Relaxed structures: amorphous SiO2/HfO2 with an oxide layer of 75% Ag and 25% Ac

Each slab has the added oxide between SiO2 below and HfO2 above. Learned potentials melted, quenched and relaxed it. DFT then relaxed only its middle, for up to 12 steps.

A slab (Ac2Ag6Hf24O102Si24), relaxed in r2SCAN:
158
Lattice="10.5 0 0 0 10.5 0 0 0 29" pbc="T T F"
O 4.819 0.511 5.359
O 2.461 5.691 5.522
O 5.513 8.206 5.511
O 1.726 8.403 5.626
O 7.354 10.024 5.627
O 10.147 10.12 5.599
O 2.208 0.648 5.687
O 3.628 3.132 5.713
O 5.112 5.533 5.699
O 7.657 6.452 5.664
O 10.402 6.494 5.893
Si 3.611 1.467 6.035
Si 5.764 9.775 5.954
Si 3.704 4.766 6.125
Si 6.106 6.777 6.103
Si 1.202 9.896 6.105
Si 1.471 6.856 6.16
Si 8.765 9.824 6.443
Si 8.962 6.721 6.635
O 8.879 8.307 7.04
O 8.666 0.412 7.633
O 3.866 1.414 7.636
O 5.441 9.821 7.561
Ag 0.967 2.353 7.727
O 3.632 4.993 7.746
O 6.324 6.992 7.708
O 1.096 9.805 7.71
O 8.414 3.063 7.781
O 1.766 6.825 7.769
O 8.94 5.704 7.914
Si 7.987 1.631 8.43
Si 5.03 0.634 8.453
O 6.371 1.542 8.503
Si 3.048 6.274 8.591
Si 8.961 4.293 8.711
O 4.09 7.516 8.789
O 0.04 3.918 9.072
Si 5.665 7.271 9.181
Si 1.065 10.102 9.323
O 1.558 1.116 9.579
O 4.378 0.18 9.812
O 8.588 1.602 9.925
O 10.07 9.969 9.934
O 8.006 4.385 9.995
O 2.62 5.62 9.992
O 5.824 5.891 10.034
O 6.25 8.476 10.122
O 1.888 8.913 10.074
Si 9.219 0.447 10.912
Si 6.807 4.935 10.919
Ac 1.01 2.993 11.077
Si 4.181 0.473 11.387
O 8.012 10.022 11.419
O 3.884 2.084 11.513
Si 6.634 9.234 11.542
O 6.004 3.681 11.555
Si 2.634 5.813 11.616
Si 2.147 8.764 11.679
O 2.985 7.375 11.928
O 10.037 1.285 12.019
O 2.958 10.145 12.025
O 5.541 10.35 12.017
O 3.729 4.72 12.144
O 1.213 5.266 12.095
O 7.521 5.782 12.063
Si 4.615 3.356 12.353
O 0.771 8.741 12.491
O 6.784 8.17 12.746
Si 7.718 6.906 13.192
O 9.311 7.168 13.297
Si 10.298 8.39 13.765
O 4.67 2.849 13.853
Ag 0.686 4.853 14.204
O 9.434 9.632 14.192
O 9.159 3.802 14.416
O 7.164 6.374 14.611
O 3.317 8.961 14.683
Ag 2.835 2.994 14.766
Ac 9.691 1.39 14.864
O 0.861 7.77 14.902
Ag 5.199 7.856 15.033
Ag 4.093 0.565 15.232
O 0.997 3.014 15.632
Hf 8.081 4.847 15.616
Si 1.993 8.825 15.551
O 6.779 3.358 15.673
O 1.218 10.243 15.753
O 9.694 5.393 16.977
O 2.202 8.268 17.125
O 4.944 1.363 17.306
O 10.146 1.437 17.349
O 4.784 8.858 17.262
O 7.506 1.353 17.446
Ag 6.202 6.9 17.361
O 7.537 8.829 17.417
Hf 6.274 3.002 17.539
O 1.956 5.019 17.489
O 2.175 1.493 17.612
O 7.193 4.904 17.551
O 10.238 8.52 17.563
Hf 0.966 3.153 17.654
Hf 0.674 6.723 17.737
Hf 0.805 10.283 17.834
Hf 6.144 10.217 17.903
O 4.549 3.492 18.6
O 9.863 3.389 18.92
O 4.495 6.659 18.89
Hf 3.573 8.482 18.871
Hf 3.594 1.546 18.965
Hf 8.792 1.534 19.011
Hf 3.338 5.09 19.021
Hf 8.599 5.104 18.998
Hf 8.713 8.508 18.989
O 9.92 6.655 19.245
O 2.148 10.111 19.345
O 4.666 10.271 19.34
O 9.882 10.317 19.286
O 7.34 3.15 19.409
O 2.025 6.848 19.379
O 2.139 3.236 19.453
O 7.453 6.806 19.503
O 7.382 10.28 19.524
O 3.275 1.505 21.092
O 8.528 1.506 21.11
O 3.271 5.004 21.092
O 8.523 5.009 21.11
O 3.277 8.518 21.093
O 8.532 8.515 21.11
O 0.746 1.505 21.297
O 6.002 1.508 21.302
O 0.743 5.004 21.293
O 5.998 5.009 21.296
O 0.749 8.507 21.298
O 6.003 8.51 21.301
Hf 1.859 3.255 21.576
Hf 7.113 3.258 21.592
Hf 1.858 6.756 21.575
Hf 7.113 6.758 21.593
Hf 1.863 10.257 21.579
Hf 7.117 10.259 21.596
Hf 4.523 1.507 22.683
Hf 9.78 1.503 22.693
Hf 4.521 5.007 22.68
Hf 9.777 5.003 22.692
Hf 4.525 8.51 22.681
Hf 9.782 8.505 22.693
O 3.228 3.259 23.049
O 3.229 6.759 23.044
O 0.425 3.254 23.111
O 5.668 3.26 23.11
O 8.482 3.257 23.066
O 0.425 6.752 23.108
O 5.668 6.758 23.112
O 8.483 6.758 23.066
O 0.429 10.255 23.113
O 3.232 10.262 23.054
O 5.672 10.257 23.115
O 8.486 10.258 23.072

A slab (Ac2Ag6Hf24O102Si24), relaxed in r2SCAN:
158
Lattice="10.5 0 0 0 10.5 0 0 0 29" pbc="T T F"
O 3.666 2.724 5.447
O 3.032 5.545 5.37
O 1.016 7.548 5.404
O 10.329 9.98 5.595
O 8.821 7.913 5.671
O 4.324 0.111 5.831
O 6.169 8.656 5.795
O 1.853 0.997 5.978
O 6.963 6.157 6.035
O 3.54 8.05 6.032
O 9.912 2.078 6.091
Si 3.625 4.202 6.136
Si 2.386 6.914 6.052
Si 10.304 8.427 6.073
Si 3.38 1.358 6.298
Si 7.364 7.682 6.338
Si 0.332 0.782 6.413
Si 4.714 9.126 6.376
O 7.902 3.769 6.523
O 5.187 4.408 6.503
O 10.488 4.592 6.815
Si 6.7 4.818 6.881
Si 9.413 3.357 6.958
O 2.556 3.998 7.359
O 1.871 6.428 7.535
O 10.494 8.426 7.703
Si 1.29 4.928 7.771
O 3.558 1.579 7.905
O 7.48 7.823 7.938
O 0.295 0.471 8.017
O 4.841 9.188 7.977
O 9.469 2.91 8.519
O 6.757 5.049 8.492
Si 10.331 9.633 8.793
O 8.735 9.904 8.98
O 4.723 3.605 9.119
O 0.978 4.718 9.321
Si 7.807 8.62 9.311
Si 4.09 2.044 9.362
Si 5.017 9.611 9.548
O 5.038 0.723 9.726
Si 6.091 4.212 9.69
Ag 1.009 2.268 9.801
Si 8.723 3.367 9.889
O 7.146 3.004 9.95
O 6.469 9.062 10.03
O 8.866 4.942 10.2
O 0.491 9.306 10.223
O 3.001 2.13 10.516
O 8.773 7.933 10.512
O 4.019 8.8 10.555
Ag 1.976 5.814 10.706
O 5.832 5.188 10.938
O 9.44 2.491 11.048
Si 9.96 8.79 11.389
Hf 9.357 5.949 11.789
Ag 3.337 3.786 12.019
Si 3.928 8.062 12.037
O 2.739 6.971 12.191
O 10.498 7.582 12.306
O 9.496 10.029 12.284
O 5.172 2.368 12.422
Si 6.111 5.868 12.4
O 5.302 7.252 12.426
Si 9.34 2.937 12.631
O 7.664 6.228 12.607
O 9.985 4.407 12.786
Ag 4.262 0.563 12.86
O 7.777 2.984 13.019
O 3.587 9.129 13.198
O 10.281 1.858 13.354
Si 6.186 3.067 13.437
O 5.763 4.693 13.48
Si 10.041 0.281 13.654
O 0.906 10.13 14.169
Ac 1.712 7.751 14.513
O 8.8 0.284 14.682
Ag 2.2 1.221 15.001
O 6.069 2.56 14.956
O 1.379 5.397 15
Ag 4.987 0.786 15.623
O 6.834 9.507 15.772
O 6.249 6.482 15.893
O 9.487 8.568 15.948
Si 8.411 9.79 15.885
Si 1.179 4.202 15.994
O 2.463 3.144 16.123
O 10.287 3.371 16.101
O 3.597 8.14 16.122
Hf 5.614 8.102 16.509
Ac 6.431 4.243 16.653
O 8.721 10.47 17.373
O 1.166 7.487 17.517
O 4.251 10.323 17.478
O 4.337 5.187 17.596
O 8.511 5.225 17.586
O 1.231 4.653 17.669
O 1.229 10.013 17.718
Hf 3.197 3.59 18.011
Hf 9.656 3.633 18.001
Hf 2.897 8.733 17.956
Hf 9.951 8.681 17.958
O 4.945 2.576 18.098
O 7.914 2.603 18.168
O 7.989 7.961 18.25
O 5.031 7.92 18.418
Hf 4.597 0.872 19.105
Hf 8.3 0.904 19.118
O 2.691 2.021 19.148
O 10.212 2.028 19.106
Hf 1.185 6.169 19.173
Hf 8.272 6.313 19.23
Hf 1.191 0.724 19.302
Hf 4.582 6.209 19.288
O 2.814 7.335 19.456
O 10.088 7.333 19.506
O 6.465 0.167 19.581
O 6.44 5.359 19.609
O 2.929 4.799 19.721
O 9.972 4.816 19.704
O 2.985 10.045 19.73
O 9.896 10.046 19.695
O 1.193 0.822 21.371
O 4.7 0.824 21.366
O 8.203 0.818 21.375
O 1.189 6.069 21.371
O 4.699 6.069 21.367
O 8.195 6.068 21.371
O 1.194 3.544 21.56
O 4.696 3.547 21.56
O 8.194 3.54 21.56
O 1.198 8.797 21.563
O 4.702 8.799 21.551
O 8.204 8.793 21.562
Hf 2.951 9.916 21.849
Hf 6.454 9.916 21.849
Hf 2.944 4.665 21.853
Hf 6.448 4.665 21.854
Hf 9.943 4.663 21.853
Hf 9.95 9.917 21.86
Hf 4.698 2.081 22.95
Hf 4.697 7.333 22.944
Hf 1.196 2.08 22.952
Hf 8.196 2.08 22.956
Hf 1.194 7.33 22.952
Hf 8.197 7.328 22.953
O 2.952 0.792 23.317
O 6.448 0.793 23.319
O 9.951 0.791 23.332
O 2.945 6.044 23.317
O 6.448 6.043 23.323
O 9.945 6.039 23.323
O 2.945 3.233 23.38
O 6.445 3.234 23.384
O 9.944 3.232 23.381
O 2.951 8.483 23.374
O 6.446 8.484 23.375
O 9.947 8.481 23.388

A slab (Ac2Ag6Hf24O102Si24), relaxed in r2SCAN:
158
Lattice="10.5 0 0 0 10.5 0 0 0 29" pbc="T T F"
O 9.397 2.346 5.292
O 0.727 4.237 5.325
O 8.346 4.826 5.299
Si 9.644 3.925 5.694
O 1.41 1.772 5.761
O 10.32 10.194 5.783
O 6.551 6.678 5.905
O 3.377 3.662 5.969
Si 10.37 1.303 6.078
Si 1.814 3.294 6.172
O 2.364 9.515 6.287
Si 7.235 5.285 6.415
O 4.699 8.564 6.511
O 6.019 4.172 6.56
Si 0.819 9.331 6.737
O 4.219 6.012 6.83
Si 5.361 7.169 6.897
Si 4.443 4.417 6.953
O 0.429 7.787 7.066
O 9.6 4.135 7.28
Si 3.451 9.07 7.415
O 9.992 1.498 7.659
O 1.483 3.366 7.77
O 7.773 5.666 7.925
O 0.869 9.965 8.238
O 2.749 7.837 8.252
Si 0.24 4.218 8.399
Si 1.226 7.245 8.414
O 5.928 7.349 8.425
O 4.053 10.207 8.418
O 4.112 3.984 8.478
O 0.948 5.666 8.51
Si 10.428 0.563 8.913
Si 7.318 6.774 9.053
O 8.181 8.127 9.271
O 9.031 0.029 9.394
O 6.443 10.171 9.365
O 4.81 1.729 9.643
Si 4.931 0.124 9.693
Si 4.053 3.116 9.813
O 0.613 7.782 9.817
O 10.44 3.682 9.89
Si 7.85 9.606 9.911
O 0.674 1.212 10.191
O 2.517 3.022 10.31
O 7.324 6.097 10.558
Si 0.995 2.718 10.688
O 4.82 3.864 11.004
O 4.396 10.039 11.09
Si 0.543 7.444 11.388
O 7.882 9.679 11.498
O 1.867 6.503 11.706
O 9.641 6.685 11.787
Ag 2.453 9.676 11.795
Si 8.058 6.331 12.008
Ag 5.657 8.664 12.115
O 0.797 2.901 12.288
O 0.546 8.804 12.251
Si 4.583 3.761 12.586
O 4.169 5.322 12.908
O 7.353 7.485 12.927
O 8.001 5.031 12.991
Si 2.739 6.101 13.017
O 3.272 2.937 13.119
O 5.889 3.069 13.185
Si 1.755 3.32 13.546
Ac 9.053 9.567 13.477
O 1.692 4.996 13.76
O 3.104 7.386 13.88
O 8.093 1.734 14.249
Si 6.633 2.453 14.517
Ag 5.985 6.946 14.505
O 0.158 0.384 14.608
Si 8.231 4.788 14.585
O 9.645 3.982 14.772
O 1.28 2.718 14.942
O 5.631 1.54 15.321
O 7.058 3.902 15.255
Hf 9.825 1.928 15.436
O 0.836 7.448 15.425
O 8.634 6.104 15.48
Ag 2.312 0.703 15.596
Hf 0.344 5.551 15.604
Hf 2.918 7.493 15.877
O 4.726 6.441 16.107
Ag 8.097 8.198 16.212
O 3.404 9.338 16.236
O 8.615 10.441 16.337
O 2.125 5.455 16.453
Ag 0.433 9.429 16.598
Ac 5.004 0.446 17.313
O 10.033 2.134 17.407
O 10.308 5.228 17.524
O 3.105 1.754 17.748
Si 8.285 0.261 17.906
O 7.327 1.624 17.925
Hf 5.008 5.834 17.996
O 6.754 7.031 17.962
O 3.158 7.11 18.029
O 9.701 7.593 18.04
O 6.519 4.535 18.362
Hf 1.703 5.506 18.444
Hf 8.479 5.801 18.401
O 7.176 9.653 18.388
O 3.578 4.554 18.7
O 9.561 10.359 18.867
O 1.571 9.347 19.091
Hf 10.223 2.463 19.38
Hf 3.041 2.666 19.409
O 1.24 3.859 19.38
O 8.767 4.1 19.423
O 4.781 9.364 19.381
Hf 6.937 2.877 19.489
Hf 6.495 8.226 19.584
Hf 3.13 8.325 19.609
Hf 10.313 8.597 19.551
O 5.035 2.025 19.833
O 4.964 6.826 19.943
O 1.385 6.879 19.991
O 1.414 1.508 20.068
O 8.446 1.685 20.142
O 8.324 7.026 20.052
O 3.183 2.847 21.661
O 6.684 2.849 21.662
O 10.178 2.851 21.663
O 3.183 8.099 21.673
O 6.684 8.101 21.675
O 10.176 8.103 21.676
O 3.185 0.321 21.859
O 6.686 0.321 21.862
O 10.184 0.323 21.862
O 3.186 5.574 21.865
O 6.687 5.574 21.867
O 10.186 5.576 21.869
Hf 1.435 1.437 22.144
Hf 4.937 1.436 22.145
Hf 8.434 1.439 22.147
Hf 1.435 6.689 22.159
Hf 4.937 6.688 22.158
Hf 8.435 6.692 22.162
Hf 3.186 4.098 23.247
Hf 6.686 4.098 23.25
Hf 10.185 4.1 23.25
Hf 3.185 9.354 23.254
Hf 6.685 9.354 23.256
Hf 10.184 9.356 23.257
O 1.434 2.806 23.615
O 4.935 2.805 23.616
O 8.434 2.806 23.622
O 1.432 8.06 23.629
O 4.934 8.059 23.63
O 8.432 8.06 23.637
O 1.436 0.001 23.675
O 4.934 0.001 23.676
O 8.435 0.003 23.678
O 1.439 5.246 23.681
O 4.936 5.245 23.68
O 8.437 5.247 23.682

A slab (Ac2Ag6Hf24O102Si24), relaxed in r2SCAN:
158
Lattice="10.5 0 0 0 10.5 0 0 0 29" pbc="T T F"
O 6.332 1.3 5.344
O 9.19 0.723 5.365
O 3.861 0.31 5.507
O 1.359 10.039 5.59
O 3.289 8.157 5.771
O 3.444 5.372 5.923
Si 7.74 1.018 6.118
Si 10.483 0.13 6.236
Si 4.929 1.329 6.198
Si 2.856 9.693 6.153
O 4.402 2.863 6.278
Si 3.821 6.833 6.55
O 5.456 6.79 6.567
O 7.414 4.981 6.837
O 1.947 3.514 6.923
Si 3.469 4.04 6.873
O 8.003 7.577 6.933
O 7.447 10.14 6.9
O 0.426 1.409 7.106
O 7.867 2.301 7.105
O 9.841 3.925 7.071
O 9.927 9.384 7.109
Si 6.879 6.454 7.262
Si 0.567 2.962 7.497
Si 8.284 3.799 7.533
Si 8.409 9.022 7.538
O 5.157 0.792 7.731
O 3.045 9.826 7.784
O 3.082 6.84 8.028
O 3.98 4.497 8.378
O 5.314 8.679 8.551
Si 4.472 10.071 8.557
O 6.716 6.516 8.881
O 0.556 2.949 9.115
O 8.104 3.951 9.124
O 8.279 9.181 9.13
Si 3.477 5.791 9.222
Ag 1.863 8.565 9.55
Si 5.76 7.538 9.664
O 2.144 5.494 10.006
O 4.514 6.625 10.148
O 4.052 10.269 10.087
O 6.895 1.865 10.453
Si 7.745 3.268 10.519
Si 0.228 2.782 10.696
Si 8.033 8.974 10.754
O 6.563 8.233 10.874
O 0.538 1.241 11.02
O 9.197 2.974 11.138
O 6.874 4.242 11.433
O 9.149 8.042 11.432
O 0.97 9.238 11.517
O 1.06 3.835 11.607
Si 1.739 5.303 11.584
O 7.952 10.347 11.596
Si 4.019 10.196 11.749
O 0.746 6.565 11.774
Si 6.841 1.009 11.855
O 2.78 0.662 12.12
Si 1.177 0.297 12.167
O 5.44 0.298 12.18
Si 0.082 7.979 12.22
O 3.084 5.341 12.44
O 3.707 8.767 12.429
O 4.873 3.583 12.994
Si 6.492 3.737 12.957
O 7.042 2.111 13.058
Ag 5.444 7.441 13.483
O 0.64 0.373 13.671
Si 3.837 4.618 13.736
O 0.231 8.218 13.774
O 7.243 4.687 13.948
Hf 2.523 8.404 14.233
Ag 1.342 2.285 14.347
O 2.679 3.939 14.633
O 4.729 5.55 14.678
O 2.295 6.617 14.677
Ag 8.953 6.893 14.779
O 7.655 10.242 14.883
O 9.145 2.581 14.964
O 10.445 5.171 14.962
O 6.802 7.213 15.38
O 4.215 8.714 15.362
Hf 7.266 1.651 15.508
O 5.961 3.133 15.72
Si 9.59 3.962 15.716
O 1.837 9.382 15.801
Hf 6.468 5.161 15.872
Hf 1.79 5.175 16.06
Hf 6.388 9.114 16.075
Ac 10.099 10.323 16.125
O 5.819 0.571 16.549
O 8.349 4.647 16.494
O 0.379 3.564 16.665
O 8.347 1.476 17.207
Hf 3.13 8.71 17.233
O 8.163 8.812 17.207
O 2.331 6.827 17.303
O 2.812 3.949 17.383
O 1.102 1.249 17.659
O 5.803 4.868 17.73
O 5.163 8.559 17.72
Ac 4.797 2.575 17.944
O 1.302 8.966 18.324
Hf 1.241 3.27 18.532
O 0.766 5.192 18.724
O 3.477 10.281 18.722
Ag 4.612 6.037 19.016
Hf 8.39 8.761 19.148
Hf 8.36 1.479 19.171
Hf 1.338 6.993 19.172
O 9.702 10.326 19.174
Hf 1.45 0.272 19.264
O 6.939 10.357 19.3
Ag 7.404 5.037 19.468
Hf 5.203 9.438 19.502
O 2.694 2.249 19.61
O 10.102 2.462 19.673
O 6.734 2.563 19.652
O 9.96 7.595 19.712
O 3.212 7.709 19.726
O 6.603 7.871 19.771
O 1.339 0.995 21.339
O 4.835 0.996 21.34
O 8.338 0.995 21.34
O 1.339 6.246 21.343
O 4.836 6.245 21.344
O 8.335 6.247 21.344
O 1.336 3.517 21.532
O 4.837 3.517 21.536
O 8.337 3.517 21.534
O 1.336 8.767 21.534
O 4.84 8.77 21.533
O 8.336 8.767 21.537
Hf 3.086 2.399 21.824
Hf 6.586 2.4 21.824
Hf 10.087 2.399 21.824
Hf 3.088 7.65 21.827
Hf 6.585 7.648 21.83
Hf 10.087 7.649 21.828
Hf 1.337 4.983 22.922
Hf 4.836 4.983 22.925
Hf 8.337 4.983 22.923
Hf 1.337 10.234 22.92
Hf 4.838 10.234 22.922
Hf 8.337 10.233 22.923
O 3.085 1.023 23.297
O 6.588 1.018 23.291
O 10.086 1.019 23.293
O 3.087 6.274 23.299
O 6.584 6.269 23.299
O 10.087 6.27 23.297
O 3.088 9.084 23.35
O 3.084 3.832 23.351
O 6.588 3.828 23.353
O 10.087 3.83 23.351
O 6.586 9.077 23.358
O 10.088 9.08 23.355

A slab (Ac2Ag6Hf24O102Si24), relaxed in r2SCAN:
158
Lattice="10.5 0 0 0 10.5 0 0 0 29" pbc="T T F"
O 3.067 4.83 5.434
O 4.667 7.1 5.502
O 5.625 4.54 5.554
O 2.52 8.545 5.629
O 5.421 1.825 5.815
O 1.335 2.779 5.844
Si 4.436 5.567 5.948
O 4.965 9.688 5.947
O 0.708 10.421 5.886
O 0.04 7.7 5.964
O 9.241 5.176 6.074
Si 4.02 8.399 6.238
O 3.071 0.876 6.335
O 7.597 3.036 6.313
Si 1.106 8.886 6.347
Si 1.522 1.25 6.449
Si 5.995 3.208 6.419
Si 2.011 4.146 6.476
Si 4.64 0.647 6.58
Si 10.241 6.297 6.742
O 1.077 5.396 6.93
Si 8.636 4.002 7.044
O 4.352 5.691 7.569
O 9.753 3.099 7.785
O 2.792 3.655 7.829
O 5.402 3.393 7.943
O 3.855 8.33 7.868
O 1.115 1.322 7.994
O 1.316 8.785 7.973
O 5.012 0.699 8.165
O 7.817 4.798 8.2
O 9.558 6.74 8.161
O 7.368 9.841 8.152
Si 4.153 4.334 8.428
Si 10.461 2.067 8.803
Si 2.661 8.774 8.89
Si 6.163 10.38 8.903
Ag 9.232 8.98 9.021
Si 8.626 5.834 9.13
O 9.438 1.133 9.659
O 3.124 10.052 9.785
O 0.786 2.893 9.954
O 4.22 4.597 9.984
O 7.678 6.792 9.997
O 2.341 7.578 9.97
O 9.553 4.96 10.075
O 5.73 10.334 10.409
Si 4.182 10.273 11.039
O 9.89 9.382 11.082
Si 9.606 0.43 11.193
Si 4.528 5.064 11.508
Si 2.091 7.083 11.514
Si 0.82 2.697 11.567
Si 9.961 5.181 11.615
O 0.748 6.129 11.629
Si 7.347 6.649 11.588
O 6.001 5.739 11.697
O 3.962 1.163 11.814
O 0.403 1.181 11.891
O 3.369 6.113 11.92
O 4.292 8.973 11.944
O 8.352 0.867 12.133
O 2.243 3.064 12.164
O 10.253 3.738 12.243
O 8.591 5.793 12.315
O 7.204 8.018 12.327
O 4.65 3.731 12.411
O 1.841 8.272 12.567
Si 3.632 2.475 12.742
Hf 5.584 8.636 13.419
Ag 0.014 9.173 13.407
Si 7.873 0.76 13.696
O 6.461 10.4 13.735
O 3.653 2.229 14.311
O 7.512 2.161 14.38
Ag 10.396 6.586 14.426
Ag 2.411 7.506 14.473
O 8.872 10.252 14.577
O 5.661 7.052 14.684
Ac 7.281 4.783 14.824
O 4.333 9.287 14.852
O 1.657 3.985 15.261
O 9.599 4.56 15.332
O 5.393 3.805 15.557
Ac 5.383 1.105 15.792
Hf 3.527 3.951 15.98
O 9.193 7.489 15.961
O 3.142 6.562 16.15
Si 0.346 4.041 16.176
Hf 4.782 8.064 16.345
Hf 8.587 9.418 16.475
O 6.625 8.592 16.774
Ag 1.728 1.028 17.085
O 7.529 0.559 17.215
O 3.68 2.401 17.203
O 0.173 2.835 17.235
O 4.095 9.953 17.225
O 10.365 10.091 17.206
O 0.578 5.231 17.397
O 7.68 5.365 17.372
Hf 9.364 6.524 17.725
O 3.638 4.822 17.802
Hf 2.376 6.435 18.093
O 0.778 7.608 18.383
O 3.919 7.704 18.497
O 8.829 8.292 18.451
O 5.977 2.686 18.786
Hf 7.429 1.181 19.047
Hf 0.071 9.397 19.038
O 8.657 2.792 19.121
Hf 4.002 3.439 19.14
Hf 0.422 3.713 19.14
Hf 7.294 4.338 19.074
Hf 3.851 9.615 19.106
Ag 6.659 8.217 19.221
O 2.082 2.722 19.353
O 1.974 10.191 19.524
O 5.575 0.078 19.623
O 9.139 5.347 19.553
O 9.032 0.105 19.69
O 5.49 5.053 19.674
O 1.853 5.277 19.66
O 0.269 3.946 21.272
O 3.766 3.944 21.273
O 7.266 3.945 21.271
O 0.268 9.196 21.27
O 3.767 9.194 21.271
O 7.268 9.195 21.268
O 0.269 1.223 21.465
O 3.769 1.222 21.465
O 7.268 1.222 21.464
O 0.269 6.472 21.465
O 3.768 6.471 21.468
O 7.269 6.471 21.464
Hf 2.018 0.109 21.755
Hf 5.518 0.109 21.754
Hf 9.019 0.109 21.753
Hf 2.017 5.358 21.757
Hf 5.518 5.358 21.756
Hf 9.019 5.358 21.756
Hf 0.269 2.694 22.854
Hf 3.769 2.693 22.856
Hf 7.268 2.694 22.855
Hf 0.269 7.945 22.855
Hf 3.769 7.944 22.855
Hf 7.269 7.944 22.852
O 2.015 3.989 23.231
O 5.518 3.99 23.23
O 9.018 3.987 23.228
O 2.016 9.239 23.229
O 5.519 9.24 23.228
O 9.017 9.238 23.226
O 2.019 1.547 23.279
O 5.518 1.548 23.279
O 9.018 1.547 23.278
O 2.018 6.798 23.28
O 5.52 6.799 23.278
O 9.018 6.797 23.28

A slab (Ac2Ag6Hf24O102Si24), relaxed in r2SCAN:
158
Lattice="10.5 0 0 0 10.5 0 0 0 29" pbc="T T F"
O 4.816 9.271 5.326
O 5.303 1.534 5.452
O 2.946 6.941 5.549
O 7.318 10.379 5.537
O 1.127 8.597 5.64
O 5.71 4.229 5.753
Si 5.718 0.02 5.9
O 1.994 0.681 5.97
O 5.503 6.865 6.034
Si 4.252 7.87 6.042
O 0.053 6.23 6.116
Si 1.434 7.113 6.235
O 9.991 10.393 6.243
Si 5.011 2.874 6.334
O 3.381 3.003 6.3
O 7.854 5.862 6.252
O 0.699 2.908 6.41
Si 8.499 0.38 6.549
O 8.59 2.023 6.527
Si 6.28 5.552 6.541
Si 1.025 9.971 6.469
Si 2.096 2.129 6.726
Si 9.253 5.872 7.084
Si 9.8 2.844 7.257
O 5.594 0.103 7.523
O 3.852 8.416 7.509
O 9.397 4.352 7.623
O 5.571 2.79 7.879
O 1.685 7.072 7.855
O 1.512 9.627 7.999
O 8.112 10.235 7.992
O 6.005 5.307 8.142
O 2.183 1.842 8.33
O 9.069 6.907 8.348
Si 2.499 8.381 8.39
O 10.091 1.973 8.593
Si 6.66 10.375 8.705
Si 5.738 3.947 9.018
O 6.222 8.958 9.382
O 6.807 1.05 9.769
Si 2.365 1.687 9.965
O 6.901 3.554 10.021
O 4.588 4.567 9.977
Si 9.088 6.867 9.956
O 2.753 8.238 9.967
Si 9.947 1.538 10.121
O 3.132 0.291 10.313
O 9.432 0.047 10.489
O 7.578 6.955 10.509
O 9.973 8.112 10.454
O 9.811 5.566 10.608
O 0.929 1.606 10.684
Si 6.383 8.042 10.713
Si 7.345 2.204 10.781
O 8.942 2.506 10.874
O 5.094 7.032 11.026
O 3.03 2.792 11.064
Si 2.743 9.393 11.096
Si 4.823 5.441 11.333
Si 10.117 9.396 11.394
O 1.219 9.545 11.7
O 6.708 9.066 11.906
O 0.854 4.186 12.111
O 6.922 1.737 12.229
Si 2.439 3.82 12.23
O 6.092 4.905 12.202
O 3.411 5.156 12.164
Si 10.143 5.286 12.169
O 3.659 9.218 12.372
O 8.748 4.798 12.902
O 9.507 9.385 12.902
O 0.204 6.566 13.004
Hf 7.319 10.493 13.251
Si 7.179 4.984 13.41
Ag 5.13 7.98 13.646
O 2.609 3.175 13.742
Ac 3.305 0.576 13.905
O 5.51 0.207 14.043
O 6.942 6.433 14.093
Hf 0.405 8.211 14.211
O 6.837 3.853 14.484
Ag 2.689 5.347 14.722
O 7.233 9.024 14.711
O 1.523 9.743 14.85
O 7.744 1.065 14.985
Ag 10.319 5.223 15.202
O 1.967 7.262 15.196
Ag 1.056 2.563 15.394
O 9.577 7.573 15.468
Hf 7.633 7.279 15.825
Hf 7.4 2.739 15.993
O 9.434 3.165 16.04
Hf 6.185 10.321 16.045
O 4.069 9.954 16.137
O 5.597 1.832 16.515
Hf 2.553 8.764 16.559
O 7.36 5.599 16.915
O 6.51 8.495 17.009
Ag 3.366 1.751 17.264
O 0.599 5.073 17.331
O 7.684 0.224 17.501
Ag 2.801 4.461 17.482
O 0.939 9.288 17.576
O 1.336 2.098 17.734
O 3.277 7.387 17.828
Hf 10 3.515 17.99
O 7.803 3.074 18.082
O 8.757 7.383 18.449
Hf 7.458 8.911 18.805
Hf 0.767 0.409 18.905
Hf 7.571 5.716 18.895
Ac 0.67 6.946 18.883
Hf 7.873 1.318 19.169
O 9.793 1.956 19.24
Hf 4.406 6.369 19.212
O 6.19 7.381 19.302
O 5.768 4.881 19.436
O 9.406 4.9 19.431
O 2.676 5.275 19.49
O 9.285 10.046 19.502
O 2.349 10.172 19.61
O 6.317 10.357 19.595
O 0.73 0.965 21.2
O 4.229 0.969 21.194
O 7.725 0.966 21.195
O 0.726 6.215 21.204
O 4.231 6.219 21.201
O 7.727 6.215 21.204
O 0.73 3.688 21.395
O 4.224 3.692 21.396
O 7.725 3.691 21.395
O 0.726 8.939 21.391
O 4.225 8.944 21.399
O 7.728 8.938 21.394
Hf 2.477 4.804 21.689
Hf 5.976 4.806 21.689
Hf 9.479 4.805 21.686
Hf 2.476 10.055 21.681
Hf 5.978 10.053 21.682
Hf 9.476 10.054 21.681
Hf 0.727 2.219 22.782
Hf 4.226 2.216 22.781
Hf 7.725 2.218 22.779
Hf 0.727 7.471 22.783
Hf 4.226 7.469 22.786
Hf 7.728 7.467 22.786
O 2.484 0.923 23.154
O 5.978 0.923 23.153
O 9.47 0.926 23.151
O 2.475 3.363 23.214
O 5.973 3.363 23.21
O 9.478 3.365 23.206
O 2.483 6.176 23.158
O 5.977 6.173 23.163
O 9.479 6.175 23.159
O 2.472 8.616 23.208
O 5.978 8.613 23.207
O 9.478 8.617 23.207
